Relaxed crystal structures

TbTiGe (I4/mmm), relaxed in r2SCAN:
{"group": "I4/mmm", "cell": {"a": 4.062, "c": 15.448}, "sites": [["Tb", "4e", 0, 0, 0.1744], ["Ti", "4c", 0, 0.5, 0], ["Ge", "4e", 0, 0, 0.3779]]}

TbTiGe (I4/mmm), no spin, relaxed in r2SCAN:
{"group": "I4/mmm", "cell": {"a": 4.073, "c": 15.273}, "sites": [["Tb", "4e", 0, 0, 0.1733], ["Ti", "4c", 0, 0.5, 0], ["Ge", "4e", 0, 0, 0.3786]]}

ScTiGe (I4/mmm), no spin, relaxed in r2SCAN:
{"group": "I4/mmm", "cell": {"a": 3.891, "c": 14.68}, "sites": [["Sc", "4e", 0, 0, 0.174], ["Ti", "4c", 0, 0.5, 0], ["Ge", "4e", 0, 0, 0.3685]]}

ScTi2Ga4 (I4/mmm), relaxed in r2SCAN:
{"group": "I4/mmm", "cell": {"a": 6.546, "c": 5.494}, "sites": [["Sc", "2a", 0, 0, 0], ["Ti", "4d", 0, 0.5, 0.25], ["Ga", "8h", 0.3017, 0.3017, 0]]}

HoTi2Ga4 (I4/mmm), no spin, relaxed in r2SCAN:
{"group": "I4/mmm", "cell": {"a": 6.695, "c": 5.439}, "sites": [["Ho", "2a", 0, 0, 0], ["Ti", "4d", 0, 0.5, 0.25], ["Ga", "8h", 0.3033, 0.3033, 0]]}
